Relaxed structures from a DFT study of the coincidence interface of tetragonal MoSi2(110) with two sheets of graphene

They can include metastable forms and reference structures, such as a clean host or a free molecule. Learned potentials proposed many of the starting structures, and made any amorphous part.

A slab (C52Mo24Si48, net moment 1.4 μB), relaxed in r2SCAN+rVV10 with the first 38 atoms held:
124
Lattice="9.0194 0 0 4.4882 7.8234 0 0 0 32.167" pbc="T T F"
C 8.198 4.189 13.245
C 6.811 4.592 13.244
C 10.623 4.79 13.245
C 7.858 0.377 13.258
C 2.656 0.578 13.257
C 1.267 0.98 13.256
C 5.082 1.182 13.263
C 3.694 1.58 13.262
C 7.508 1.781 13.258
C 6.119 2.185 13.259
C 9.935 2.381 13.255
C 8.547 2.784 13.253
C 3.344 2.985 13.282
C 1.953 3.387 13.268
C 5.771 3.59 13.253
C 4.384 3.991 13.268
C 9.237 5.19 13.251
C 4.03 5.392 13.268
C 11.661 5.792 13.256
C 6.461 5.994 13.261
C 5.07 6.396 13.285
C 8.884 6.595 13.278
C 7.495 6.999 13.261
C 11.312 7.197 13.262
C 9.923 7.601 13.279
C 4.717 7.801 13.272
Si 2.821 0.325 16.613
Si 7.336 0.313 16.625
Si 5.017 1.593 16.626
Si 9.534 1.587 16.626
Si 5.071 4.234 16.623
Si 9.578 4.234 16.634
Si 7.263 5.503 16.631
Si 11.767 5.507 16.61
Mo 2.789 2.919 16.673
Mo 7.305 2.905 16.681
Mo 5.035 6.819 16.672
Mo 9.533 6.828 16.676
Mo 4.09 1.864 6.463
Si 4.807 4.248 6.502
Si 1.637 1.065 6.622
Si 10.165 7.609 6.591
Si 8.337 0.273 6.703
Si 6.498 2.22 6.695
Si 2.105 3.43 6.684
Si 7.329 4.721 6.777
Si 7.862 7.17 6.836
Mo 5.538 6.469 7.4
Mo 8.744 2.708 7.492
Mo 9.556 5.281 7.548
C 9.614 3.821 9.73
C 8.553 2.81 9.783
C 9.24 5.24 9.811
C 11.677 5.83 9.849
C 5.086 6.437 9.766
C 12.699 6.836 9.839
C 7.865 0.408 9.912
C 1.288 1.019 9.947
C 8.915 1.403 9.867
C 7.157 3.228 9.909
C 1.994 3.415 9.925
C 4.394 4.02 9.943
C 3.016 4.415 9.919
C 5.437 5.021 9.872
C 10.293 6.243 9.854
C 6.133 7.451 9.899
C 4.064 0.218 10.02
C 6.483 0.818 9.972
C 3.712 1.615 10.01
C 2.328 2.023 9.994
C 6.128 2.222 9.984
C 4.748 2.621 9.995
C 6.818 4.627 9.955
C 7.849 5.637 9.952
C 7.517 7.037 9.992
C 9.936 7.648 9.965
Si 1.679 2.269 18.845
Si 6.189 2.268 18.846
Si 3.899 3.556 18.844
Si 8.409 3.555 18.848
Si 3.922 6.18 18.842
Si 8.431 6.182 18.847
Si 6.143 7.466 18.843
Si 10.652 7.467 18.845
Mo 3.92 0.958 18.877
Mo 8.432 0.954 18.878
Mo 6.166 4.867 18.88
Mo 10.676 4.868 18.878
Si 2.799 0.307 21.125
Si 7.309 0.306 21.125
Si 5.043 1.607 21.125
Si 9.553 1.606 21.125
Mo 2.788 2.913 21.118
Mo 7.298 2.912 21.119
Si 5.043 4.218 21.126
Si 9.553 4.218 21.126
Si 7.287 5.518 21.126
Si 11.798 5.518 21.125
Mo 5.033 6.823 21.118
Mo 9.542 6.824 21.118
Mo 3.921 0.956 23.363
Mo 8.431 0.957 23.363
Si 1.679 2.27 23.402
Si 6.189 2.27 23.402
Si 3.898 3.555 23.402
Si 8.408 3.555 23.402
Mo 6.166 4.868 23.363
Mo 10.675 4.868 23.363
Si 3.923 6.181 23.401
Si 8.433 6.182 23.402
Si 6.142 7.467 23.401
Si 10.652 7.467 23.402
Si 2.825 0.322 25.636
Si 7.334 0.321 25.636
Si 5.018 1.592 25.636
Si 9.527 1.592 25.636
Mo 2.788 2.912 25.557
Mo 7.298 2.912 25.557
Si 5.069 4.233 25.636
Si 9.579 4.233 25.636
Si 7.262 5.503 25.637
Si 11.772 5.503 25.636
Mo 5.033 6.824 25.556
Mo 9.542 6.824 25.557
